Relaxed structures from a DFT study of an ordered monolayer of the phosphonic acid C2H7O3P (R-PO(OH)2 → RPO3H* + ½ H2, R = ethyl) on bare TiN(100)

They can include metastable forms, forms that only their symmetry keeps from distorting, and reference structures, such as a clean host or a free molecule. Many lattices were held, and may come from another functional. Learned potentials proposed many of the starting structures, and made any amorphous part.

A slab (4 C, 12 H, 20 N, 6 O, 2 P and 20 Ti atoms), relaxed in rev-vdW-DF2 with the first 20 atoms held:
64
Lattice="5.7992 3.3138 0 -3.3138 5.7992 0 0 0 30" pbc="T T F"
N 0 0 1
Ti -0.414 2.071 1
N 1.657 2.485 1
Ti 3.728 2.9 1
N -0.828 4.142 1
Ti 1.243 4.556 1
N 3.314 4.971 1
Ti -1.243 6.213 1
N 0.828 6.628 1
Ti 2.9 7.042 1
Ti 0 0 3.112
N -0.414 2.071 3.112
Ti 1.657 2.485 3.112
N 3.728 2.9 3.112
Ti -0.828 4.142 3.112
N 1.243 4.557 3.112
Ti 3.314 4.971 3.112
N -1.243 6.213 3.112
Ti 0.828 6.628 3.112
N 2.9 7.042 3.112
Ti -0.407 2.098 5.224
Ti 3.702 2.907 5.222
Ti 1.241 4.555 5.239
N -3.314 5.798 5.239
Ti -1.219 6.208 5.237
Ti 2.893 7.015 5.236
N 1.654 2.482 5.259
N -0.834 4.146 5.264
N 3.317 4.969 5.263
N 0.83 6.63 5.261
Ti 0 0.003 7.216
N -0.395 2.061 7.3
N 3.741 2.913 7.292
N -1.259 6.199 7.338
N 2.881 7.049 7.337
Ti 1.653 2.497 7.392
Ti -0.837 4.129 7.383
N 1.241 4.561 7.353
Ti 3.318 4.962 7.391
Ti 0.821 6.629 7.372
O 1.806 2.446 9.4
O 3.609 4.981 9.418
O -1.015 3.964 9.478
O 0.674 6.86 9.466
P 2.745 1.584 10.241
H -1.225 5.292 10.271
P 4.032 6.174 10.276
H 1.945 6.824 10.348
O -1.355 6.146 10.826
O 2.764 6.817 10.967
H 0.032 1.69 11.275
H 4.235 3.013 11.355
C -0.752 2.355 11.672
C 3.3 2.528 11.677
H 2.562 3.331 11.824
H 0.485 4.149 11.789
H 4.399 5.063 12.326
C -0.154 3.537 12.444
H -0.941 4.19 12.849
H 0.938 6.712 12.804
C 0.2 7.513 12.957
H 0.456 3.171 13.285
H -0.74 7.054 13.296
H 3.891 2.368 13.758

A slab (4 C, 12 H, 20 N, 6 O, 2 P and 20 Ti atoms), relaxed in rev-vdW-DF2 with the first 20 atoms held:
64
Lattice="0 10.77 0 -4.1423 -0.8285 0 0 0 30" pbc="T T F"
Ti -2.071 -0.414 1
N 0 0 1
N -2.485 1.657 1
Ti -0.414 2.071 1
Ti -2.9 3.728 1
N -0.828 4.142 1
N -3.314 5.799 1
Ti -1.243 6.213 1
Ti -3.728 7.87 1
N -1.657 8.285 1
N -2.071 -0.414 3.112
Ti 0 0 3.112
Ti -2.485 1.657 3.112
N -0.414 2.071 3.112
N -2.9 3.728 3.112
Ti -0.828 4.142 3.112
Ti -3.314 5.799 3.112
N -1.243 6.214 3.112
N -3.728 7.87 3.112
Ti -1.657 8.285 3.112
N -2.486 1.656 5.232
Ti -0.416 2.075 5.223
Ti -2.901 3.751 5.22
Ti -3.727 7.863 5.239
Ti -2.07 10.332 5.224
N -0.001 10.766 5.248
N -0.827 4.147 5.254
N -3.316 5.803 5.269
Ti -1.246 6.217 5.25
N -1.657 8.278 5.27
Ti -2.486 1.66 7.22
N -2.092 -0.394 7.309
Ti -0.009 0.013 7.345
N -0.415 2.07 7.334
N -2.878 3.712 7.295
N -1.254 6.217 7.345
N -3.721 7.866 7.316
Ti -0.823 4.123 7.376
Ti -3.314 5.791 7.385
Ti -1.663 8.291 7.404
O -0.629 4.193 9.389
O -1.576 8.544 9.419
O -0.127 10.67 9.424
O -3.393 5.545 9.5
H -3.139 -0.353 10.204
P -1.079 9.744 10.227
P -0.11 5.336 10.268
H -2.153 6.038 10.359
O -2.279 -0.127 10.729
O -1.328 6.07 10.961
H -2.338 3.526 11.267
H -3.389 8 11.403
C -3.347 3.762 11.643
C -0.253 9.154 11.718
H -3.852 2.793 11.805
H -0.8 8.238 12.001
H -3.822 -0.521 12.603
H -2.841 5.555 12.798
C -3.311 4.573 12.944
C -0.2 10.151 12.882
H -1.214 10.412 13.219
H -0.184 5.557 13.336
H -2.728 4.032 13.706
H -3.802 8.876 13.731

A slab (4 C, 12 H, 20 N, 6 O, 2 P and 20 Ti atoms), relaxed in rev-vdW-DF2 with the first 20 atoms held:
64
Lattice="5.7992 3.3138 0 -3.3138 5.7992 0 0 0 30" pbc="T T F"
N 0 0 1
Ti -0.414 2.071 1
N 1.657 2.485 1
Ti 3.728 2.9 1
N -0.828 4.142 1
Ti 1.243 4.556 1
N 3.314 4.971 1
Ti -1.243 6.213 1
N 0.828 6.628 1
Ti 2.9 7.042 1
Ti 0 0 3.112
N -0.414 2.071 3.112
Ti 1.657 2.485 3.112
N 3.728 2.9 3.112
Ti -0.828 4.142 3.112
N 1.243 4.557 3.112
Ti 3.314 4.971 3.112
N -1.243 6.213 3.112
Ti 0.828 6.628 3.112
N 2.9 7.042 3.112
Ti -0.4 2.099 5.226
Ti 3.7 2.9 5.239
N 5.796 3.314 5.242
Ti 1.241 4.556 5.238
N 3.318 4.968 5.249
Ti -1.22 6.209 5.226
Ti 2.892 7.021 5.23
N 1.655 2.483 5.269
N -0.833 4.146 5.261
N 0.831 6.63 5.265
Ti 2.484 9.109 7.221
N -0.394 2.064 7.308
N 3.74 2.91 7.343
Ti 3.314 4.988 7.337
N -1.257 6.201 7.305
N 2.877 7.058 7.315
Ti 1.657 2.48 7.415
Ti -0.821 4.149 7.392
N 1.243 4.554 7.351
Ti 0.814 6.62 7.392
O -1.001 4.077 9.411
O 3.523 5.175 9.377
O 1.798 2.263 9.47
O 0.631 6.629 9.508
H 3.755 3.951 10.017
P 3.059 1.87 10.249
P 4.056 6.352 10.242
H 1.961 6.776 10.388
O 3.987 3.099 10.561
O 2.785 6.922 10.976
H -0.118 1.574 11.075
C -0.651 2.418 11.537
H 0.11 3.198 11.696
H -2.264 5.759 11.703
H -0.666 5.029 11.91
C -0.606 7.175 11.954
C -1.307 5.858 12.23
H 2.144 2.234 12.362
H 0.384 7.205 12.441
H 3.711 4.545 12.669
C 4.468 5.322 12.845
H -1.5 5.744 13.309
H 3.977 6.181 13.325
H -0.584 1.598 13.543

A slab (4 C, 12 H, 20 N, 6 O, 2 P and 20 Ti atoms), relaxed in rev-vdW-DF2 with the first 20 atoms held:
64
Lattice="0 10.77 0 -4.1423 -0.8285 0 0 0 30" pbc="T T F"
Ti -2.071 -0.414 1
N 0 0 1
N -2.485 1.657 1
Ti -0.414 2.071 1
Ti -2.9 3.728 1
N -0.828 4.142 1
N -3.314 5.799 1
Ti -1.243 6.213 1
Ti -3.728 7.87 1
N -1.657 8.285 1
N -2.071 -0.414 3.112
Ti 0 0 3.112
Ti -2.485 1.657 3.112
N -0.414 2.071 3.112
N -2.9 3.728 3.112
Ti -0.828 4.142 3.112
Ti -3.314 5.799 3.112
N -1.243 6.214 3.112
N -3.728 7.87 3.112
Ti -1.657 8.285 3.112
N -2.488 1.651 5.245
Ti -0.414 2.046 5.225
Ti -2.9 3.729 5.223
N -0.829 4.143 5.233
N -3.313 5.805 5.246
Ti -1.245 6.238 5.226
Ti -3.731 7.88 5.242
Ti -2.068 10.345 5.241
N -1.658 8.289 5.276
N 0 10.765 5.273
Ti -0.829 4.143 7.222
Ti -2.496 1.669 7.337
N -0.437 2.089 7.308
N -2.901 3.728 7.333
Ti -3.306 5.787 7.341
N -1.223 6.196 7.311
N -3.738 7.879 7.325
N -2.063 10.348 7.324
Ti -0.005 0.001 7.415
Ti -1.654 8.283 7.421
O -2.629 1.57 9.401
O -3.182 5.892 9.4
O -4.056 -0.574 9.452
O -1.739 8.028 9.467
P -3.597 0.672 10.214
H -1.519 2.174 10.154
H -0.165 6.093 10.178
P -2.22 6.788 10.225
O -0.656 2.411 10.669
O -1.023 5.876 10.703
H -3.834 7.996 11.413
H -1.802 -0.213 11.461
C -2.798 0.168 11.748
C -3.099 7.236 11.732
H -3.672 6.343 12.023
H -3.381 10.072 12.1
H -2.183 2.13 12.512
H -1.618 8.57 12.657
C -2.73 1.238 12.845
C -2.239 7.7 12.909
H -3.74 1.547 13.147
H -1.573 6.891 13.244
H -2.213 0.834 13.73
H -2.883 7.981 13.758

A slab (2 C, 6 H, 12 N, 3 O, 1 P and 12 Ti atoms), relaxed in rev-vdW-DF2 with the first 12 atoms held:
36
Lattice="-3.3138 5.7992 0 -4.1423 -0.8285 0 0 0 30" pbc="T T F"
Ti -2.071 -0.414 1
N 0 0 1
Ti -4.557 1.243 1
N -2.485 1.657 1
N -4.971 3.314 1
Ti -2.9 3.728 1
N -2.071 -0.414 3.112
Ti 0 0 3.112
N -4.557 1.243 3.112
Ti -2.485 1.657 3.112
Ti -4.971 3.314 3.112
N -2.9 3.728 3.112
Ti -2.073 -0.395 5.229
Ti -4.555 1.22 5.239
N -4.973 3.312 5.244
Ti -2.903 3.73 5.242
N -2.489 1.662 5.259
N -3.312 5.795 5.263
Ti -4.974 3.316 7.239
N -4.575 1.255 7.336
N -5.371 5.372 7.314
Ti -2.492 1.66 7.371
N -2.902 3.728 7.365
Ti -3.314 5.79 7.393
O -4.006 -0.684 9.422
O -2.597 1.491 9.468
P -3.488 0.493 10.255
H -1.399 2.001 10.33
O -4.691 1.309 10.884
H -4.91 5.281 11.153
C -2.528 -0.166 11.625
H -2.653 4.5 11.722
H -2.258 0.673 12.287
C -6.509 4.492 12.397
H -3.264 5.661 12.935
H -5.804 4.083 13.136

A slab (2 C, 6 H, 12 N, 3 O, 1 P and 12 Ti atoms), relaxed in rev-vdW-DF2 with the first 12 atoms held:
36
Lattice="-3.3138 5.7992 0 -4.1423 -0.8285 0 0 0 30" pbc="T T F"
Ti -2.071 -0.414 1
N 0 0 1
Ti -4.557 1.243 1
N -2.485 1.657 1
N -4.971 3.314 1
Ti -2.9 3.728 1
N -2.071 -0.414 3.112
Ti 0 0 3.112
N -4.557 1.243 3.112
Ti -2.485 1.657 3.112
Ti -4.971 3.314 3.112
N -2.9 3.728 3.112
Ti -2.073 -0.411 5.243
Ti -4.559 1.262 5.23
Ti -2.899 3.705 5.238
N -3.315 5.798 5.246
N -2.484 1.652 5.265
N -4.975 3.319 5.256
Ti -0.002 0.002 7.241
N -4.543 1.229 7.314
N -2.917 3.74 7.334
N -2.073 -0.414 7.366
Ti -2.485 1.649 7.399
Ti -4.978 3.316 7.362
O -2.347 1.816 9.434
O -5.08 3.149 9.455
P -1.868 3.022 10.248
H -3.934 3.69 10.243
O -3.076 3.887 10.783
H -4.165 1.253 11.388
C -5.169 1.57 11.719
H -1.57 1.475 11.986
H -4.613 3.474 12.65
C -5.113 2.531 12.911
H -6.125 2.765 13.27
H -4.552 2.071 13.74

A slab (4 C, 12 H, 28 N, 6 O, 2 P and 28 Ti atoms), relaxed in rev-vdW-DF2 with the first 28 atoms held:
80
Lattice="-5.7992 7.4561 0 -5.7992 -3.3138 0 0 0 30" pbc="T T F"
Ti -6.214 -1.243 1
N -4.142 -0.829 1
Ti -2.071 -0.414 1
N 0 0 1
N -6.628 0.828 1
Ti -4.557 1.243 1
N -2.485 1.657 1
N -9.113 2.485 1
Ti -7.042 2.9 1
N -4.971 3.314 1
Ti -2.9 3.728 1
Ti -9.527 4.556 1
N -7.456 4.971 1
Ti -5.385 5.385 1
N -6.214 -1.243 3.112
Ti -4.142 -0.829 3.112
N -2.071 -0.414 3.112
Ti 0 0 3.112
Ti -6.628 0.828 3.112
N -4.557 1.243 3.112
Ti -2.485 1.657 3.112
Ti -9.113 2.485 3.112
N -7.042 2.9 3.112
Ti -4.971 3.314 3.112
N -2.9 3.728 3.112
N -9.527 4.557 3.112
Ti -7.456 4.971 3.112
N -5.385 5.385 3.112
Ti -6.237 -1.269 5.22
N -4.144 -0.834 5.242
Ti -2.054 -0.42 5.235
Ti -8.701 0.419 5.218
N -6.621 0.831 5.237
Ti -4.53 1.247 5.224
Ti -7.059 2.921 5.218
N -4.975 3.319 5.244
Ti -9.529 4.539 5.238
Ti -5.386 5.402 5.245
N -2.486 1.655 5.259
N -9.116 2.483 5.263
N -11.595 4.142 5.268
N -7.458 4.975 5.264
Ti -4.148 -0.817 7.226
Ti -6.625 0.831 7.218
Ti -4.964 3.312 7.237
N -6.202 -1.215 7.315
N -2.086 -0.425 7.339
N -8.692 0.41 7.337
N -7.013 2.892 7.313
N -9.548 4.562 7.33
Ti -0.003 0.004 7.385
N -4.568 1.242 7.377
Ti -2.492 1.668 7.393
Ti -9.106 2.47 7.386
Ti -7.462 4.96 7.377
N -5.384 5.375 7.377
O -2.327 1.616 9.422
O -8.798 2.477 9.422
O -5.928 -3.065 9.501
O -7.704 4.821 9.467
H -5.628 2.466 10.139
P -1.38 0.762 10.268
P -8.361 3.666 10.273
H -7.849 6.144 10.33
H -10.437 4.251 10.474
H -6.588 0.308 10.563
H -5.412 4.17 10.627
H -5 -0.515 10.672
O -2.136 -0.471 10.901
C -5.723 3.175 10.98
O -9.611 4.221 11.072
C -5.93 -0.287 11.216
C -7.156 3.209 11.535
C -6.642 -1.564 11.672
H -5.013 2.848 11.755
H -7.46 2.238 11.957
H -5.651 0.333 12.081
H -5.989 -2.189 12.302
H -1.749 1.981 12.257
H -7.243 3.96 12.339

A slab (4 C, 12 H, 28 N, 6 O, 2 P and 28 Ti atoms), relaxed in rev-vdW-DF2 with the first 28 atoms held:
80
Lattice="-5.7992 7.4561 0 -5.7992 -3.3138 0 0 0 30" pbc="T T F"
Ti -6.214 -1.243 1
N -4.142 -0.829 1
Ti -2.071 -0.414 1
N 0 0 1
N -6.628 0.828 1
Ti -4.557 1.243 1
N -2.485 1.657 1
N -9.113 2.485 1
Ti -7.042 2.9 1
N -4.971 3.314 1
Ti -2.9 3.728 1
Ti -9.527 4.556 1
N -7.456 4.971 1
Ti -5.385 5.385 1
N -6.214 -1.243 3.112
Ti -4.142 -0.829 3.112
N -2.071 -0.414 3.112
Ti 0 0 3.112
Ti -6.628 0.828 3.112
N -4.557 1.243 3.112
Ti -2.485 1.657 3.112
Ti -9.113 2.485 3.112
N -7.042 2.9 3.112
Ti -4.971 3.314 3.112
N -2.9 3.728 3.112
N -9.527 4.557 3.112
Ti -7.456 4.971 3.112
N -5.385 5.385 3.112
N -5.799 -3.312 5.247
Ti -6.191 -1.227 5.224
Ti -2.089 -0.436 5.216
Ti -8.68 0.434 5.216
Ti -4.578 1.226 5.224
N -2.485 1.656 5.238
Ti -7.062 2.898 5.239
N -4.971 3.312 5.246
Ti -9.507 4.558 5.239
Ti -5.385 5.385 5.237
N -4.141 -0.832 5.26
N -6.629 0.831 5.26
N -9.12 2.487 5.26
N -7.45 4.968 5.262
Ti -2.485 1.657 7.218
Ti -4.977 3.311 7.234
Ti -11.593 4.143 7.236
N -2.053 -0.391 7.313
N -7.031 2.91 7.34
N -2.917 3.703 7.311
N -9.539 4.546 7.339
N -6.219 -1.257 7.356
Ti -4.149 -0.808 7.392
Ti -6.621 0.809 7.392
N -4.55 1.258 7.354
Ti -9.111 2.463 7.367
Ti -7.459 4.99 7.372
N -5.386 5.384 7.375
O -3.929 -0.798 9.417
O -6.831 0.818 9.416
O -8.947 2.303 9.486
O -7.642 5.128 9.493
P -7.689 1.773 10.237
H -9.553 3.557 10.195
H -7.058 3.875 10.242
P -8.91 5.659 10.228
H -3.146 2.479 10.61
O -6.835 3.01 10.743
O -9.811 4.43 10.665
H -1.761 0.758 10.753
H -4.428 3.622 11.065
H -6.349 6.992 11.186
C -3.489 3.163 11.402
C -1.477 0.021 11.52
C -8.232 0.914 11.723
C -2.588 -1.006 11.758
H -3.49 -0.544 12.196
H -7.329 0.472 12.177
H -3.715 2.556 12.292
H -1.251 0.575 12.445
H -8.625 1.668 12.425
H -8.055 5.655 12.446

A slab (4 C, 12 H, 28 N, 6 O, 2 P and 28 Ti atoms), relaxed in rev-vdW-DF2 with the first 28 atoms held:
80
Lattice="-5.7992 7.4561 0 -5.7992 -3.3138 0 0 0 30" pbc="T T F"
Ti -6.214 -1.243 1
N -4.142 -0.829 1
Ti -2.071 -0.414 1
N 0 0 1
N -6.628 0.828 1
Ti -4.557 1.243 1
N -2.485 1.657 1
N -9.113 2.485 1
Ti -7.042 2.9 1
N -4.971 3.314 1
Ti -2.9 3.728 1
Ti -9.527 4.556 1
N -7.456 4.971 1
Ti -5.385 5.385 1
N -6.214 -1.243 3.112
Ti -4.142 -0.829 3.112
N -2.071 -0.414 3.112
Ti 0 0 3.112
Ti -6.628 0.828 3.112
N -4.557 1.243 3.112
Ti -2.485 1.657 3.112
Ti -9.113 2.485 3.112
N -7.042 2.9 3.112
Ti -4.971 3.314 3.112
N -2.9 3.728 3.112
N -9.527 4.557 3.112
Ti -7.456 4.971 3.112
N -5.385 5.385 3.112
Ti -6.191 -1.226 5.224
Ti -2.09 -0.436 5.217
N 0 0.001 5.245
Ti -8.682 0.435 5.217
Ti -4.578 1.228 5.223
N -2.485 1.657 5.238
Ti -7.063 2.899 5.239
N -4.971 3.311 5.247
Ti -9.506 4.557 5.238
Ti -5.386 5.385 5.237
N -4.141 -0.831 5.259
N -6.629 0.833 5.26
N -9.12 2.488 5.263
N -7.45 4.97 5.263
Ti -2.484 1.656 7.219
Ti -4.977 3.312 7.235
Ti -11.593 4.143 7.234
N -2.054 -0.39 7.315
N -7.031 2.911 7.339
N -2.916 3.704 7.314
N -9.54 4.545 7.337
N -6.22 -1.258 7.352
Ti -4.152 -0.809 7.388
Ti -6.619 0.809 7.39
N -4.55 1.258 7.353
Ti -9.109 2.464 7.373
Ti -7.46 4.992 7.376
N -5.386 5.386 7.377
O -3.957 -0.82 9.409
O -6.81 0.826 9.413
O -8.937 2.3 9.5
O -7.645 5.138 9.496
P -7.676 1.766 10.242
H -9.542 3.565 10.233
P -8.913 5.667 10.229
H -7.039 3.866 10.263
O -9.793 4.436 10.706
H -2.356 1.007 10.785
O -6.824 3.003 10.762
H -0.843 0.067 10.891
C -1.777 0.315 11.416
H -2.848 3.256 11.368
C -2.595 -0.944 11.731
C -8.194 0.883 11.723
H -4.315 5.16 12.097
H -3.513 -0.701 12.294
H -7.268 0.609 12.258
H -1.505 0.843 12.342
H -7.815 5.794 12.335
C -9.166 1.654 12.62
H -8.746 2.621 12.933
H -3.593 4.381 13.523
